Relaxed point defects in AuBiW2O8 (C2/c)

Each is one defect in a periodic cell, named by the atoms that it adds and removes. Nearby atoms may have rearranged, and its site needn't be the most stable one. Unless it was free, the lattice is the bulk crystal's, which may come from another functional.

Nb in place of one W atom (Au8Bi8NbO64W15, charge -1), loosely relaxed in r2SCAN:
96
Lattice="0 -10.961 0 0.5718 0 11.5356 -10.3768 -5.4805 5.8574" pbc="T T T"
Bi -1.281 -2.525 1.463
O -2.91 -11.783 1.811
O -0.183 -6.261 2.569
O -2.148 -4.349 2.721
O -2.952 -6.62 3.006
O -4.822 -4.697 3.227
O -6.024 -7.109 3.644
O -0.672 -1.646 3.601
O -2.128 -10.147 4.005
W -6.934 -10.959 4.3
Nb -1.612 -5.462 4.299
W -0.616 -10.965 4.418
Bi -3.695 -8.407 4.386
W -5.966 -5.47 4.457
O -5.422 -10.174 4.722
O -0.032 -4.616 4.71
O -6.909 -12.613 5.106
O -1.68 -7.246 5.114
O -8.072 -10.171 5.532
O -2.782 -4.686 5.639
O -9.95 -12.053 5.688
O -4.635 -6.581 5.654
Au -7.71 -8.216 5.826
O -0.117 -9.86 5.933
Au -2.361 -2.745 5.854
O -5.487 -4.376 5.979
O -2 -11.736 6.08
O -7.353 -6.258 6.114
O -3.183 -9.314 6.524
O -8.518 -14.781 6.551
O -4.655 -11.776 6.899
O -9.994 -6.271 6.96
W -9.448 -10.954 7.196
Bi -1.02 -7.973 7.169
W -4.122 -5.472 7.163
Bi -6.316 -13.47 7.261
W -3.14 -10.972 7.319
W -8.473 -5.477 7.366
O -7.927 -11.757 7.609
O -2.656 -6.343 7.644
O -9.421 -9.301 8.006
O -4.116 -3.837 7.995
O -5.288 -6.25 8.402
O 0.068 -0.78 8.37
O -1.834 -9.862 8.525
O -7.164 -4.345 8.565
Au -4.94 -8.217 8.676
Au -10.212 -13.689 8.759
O -2.648 -12.068 8.83
O -7.968 -6.563 8.869
O -9.863 -15.651 9.046
O -4.55 -10.174 8.973
O -5.717 -12.607 9.412
O -0.383 -7.114 9.378
O -1.848 -4.651 9.745
O -7.2 -10.169 9.81
W -1.327 -10.956 10.031
W -6.649 -5.478 10.064
Bi -3.501 -2.993 10.138
W -5.672 -10.96 10.216
Bi -8.877 -8.538 10.191
W -0.337 -5.471 10.168
O 0.187 -10.142 10.447
O -5.146 -4.641 10.484
O -1.279 -1.642 10.836
O -6.559 -7.105 10.886
O -2.465 -10.179 11.269
O -7.789 -4.711 11.314
O -4.352 -12.067 11.417
Au -2.105 -8.216 11.537
O -9.686 -6.597 11.475
Au -7.434 -13.709 11.595
O -5.176 -9.86 11.728
O 0.159 -4.368 11.683
O -1.726 -6.258 11.816
O -7.066 -11.752 11.884
O -2.9 -3.826 12.25
O -8.221 -9.318 12.324
O -9.716 -11.773 12.703
O -4.384 -6.264 12.662
W -3.85 -10.963 12.934
Bi -6 -7.964 13.03
W -9.17 -5.493 12.982
W -8.196 -10.973 13.127
W -2.847 -5.485 13.077
O -7.658 -6.322 13.387
O -3.794 -9.322 13.73
O -9.091 -14.819 13.791
O -4.987 -11.749 14.167
O -6.864 -9.863 14.322
Au -9.942 -8.22 14.504
Au -4.617 -2.744 14.46
O -7.696 -12.077 14.626
O -9.573 -10.178 14.784
O -6.906 -4.654 15.572
Bi -8.544 -13.942 15.937

Nb in place of one W atom (Au8Bi8NbO64W15, charge +1), loosely relaxed in r2SCAN:
96
Lattice="0 -10.961 0 0.5718 0 11.5356 -10.3768 -5.4805 5.8574" pbc="T T T"
Bi -1.173 -2.393 1.413
O -2.888 -11.735 1.812
O -0.282 -6.218 2.472
O -2.145 -4.242 2.595
Au 0.053 -8.187 2.796
O -2.989 -6.606 3.138
O -4.842 -4.726 3.208
O -0.688 -1.607 3.592
O -6.026 -7.154 3.668
O -2.168 -10.111 4.003
Nb -1.879 -5.313 4.136
W -6.946 -11.003 4.333
W -0.642 -10.912 4.39
Bi -3.961 -8.572 4.35
W -5.993 -5.473 4.466
O -5.406 -10.202 4.748
O -0.785 -6.806 5.017
O -0.182 -5.441 5.066
O -6.885 -12.622 5.167
O -8.057 -10.17 5.536
O -2.935 -4.633 5.561
O -9.944 -12.022 5.67
O -4.673 -6.589 5.667
Au -7.718 -8.215 5.836
Au -2.358 -2.748 5.799
O -0.123 -9.829 5.898
O -5.538 -4.383 5.97
O -1.976 -11.744 6.066
O -7.381 -6.255 6.124
O -3.243 -9.347 6.488
O -8.533 -14.773 6.552
O -4.621 -11.845 6.894
O -10.01 -6.246 6.906
W -9.471 -10.917 7.205
W -4.164 -5.489 7.166
Bi -6.308 -13.419 7.299
W -3.132 -10.973 7.298
Bi -0.881 -7.978 7.314
W -8.496 -5.443 7.351
O -7.96 -11.735 7.642
O -2.637 -6.282 7.554
O -9.46 -9.269 8.046
O -4.152 -3.827 7.976
O 0.063 -0.787 8.33
O -5.306 -6.272 8.409
O -1.821 -9.861 8.496
O -7.185 -4.389 8.577
Au -4.902 -8.221 8.673
O -2.637 -12.075 8.822
O -4.521 -10.182 8.948
O -8.022 -6.598 8.866
O -9.908 -15.622 8.983
O -5.709 -12.589 9.429
O -0.396 -7.135 9.398
O -7.155 -10.096 9.812
O -1.849 -4.646 9.771
W -1.332 -10.956 10.021
W -6.673 -5.482 10.062
Bi -3.511 -2.98 10.066
W -5.647 -10.924 10.214
Bi -8.698 -8.332 10.17
W -0.322 -5.448 10.175
O 0.194 -10.164 10.423
O -5.145 -4.727 10.475
O -1.289 -1.647 10.825
O -6.732 -7.177 10.866
O -2.439 -10.164 11.267
O -7.774 -4.688 11.311
O -4.32 -12.041 11.415
O -9.653 -6.549 11.435
Au -7.365 -13.706 11.609
Au -2.052 -8.219 11.6
O -5.151 -9.829 11.722
O 0.172 -4.33 11.659
O -7.005 -11.742 11.887
O -1.738 -6.247 11.87
O -3.124 -3.923 12.209
O -8.296 -9.364 12.325
O -4.405 -6.387 12.649
O -9.563 -11.946 12.913
W -3.849 -10.97 12.93
W -9.191 -5.468 12.965
W -2.935 -5.494 13.042
Bi -6.039 -7.993 13.063
W -8.115 -10.982 13.152
O -7.667 -6.246 13.39
O -9.208 -14.765 13.791
O -3.868 -9.303 13.756
O -4.959 -11.759 14.174
O -6.84 -9.882 14.334
Au -9.937 -8.22 14.483
Au -4.622 -2.758 14.46
O -7.621 -12.095 14.695
O -9.567 -10.179 14.79
O -6.932 -4.675 15.564
Bi -8.573 -13.932 15.939
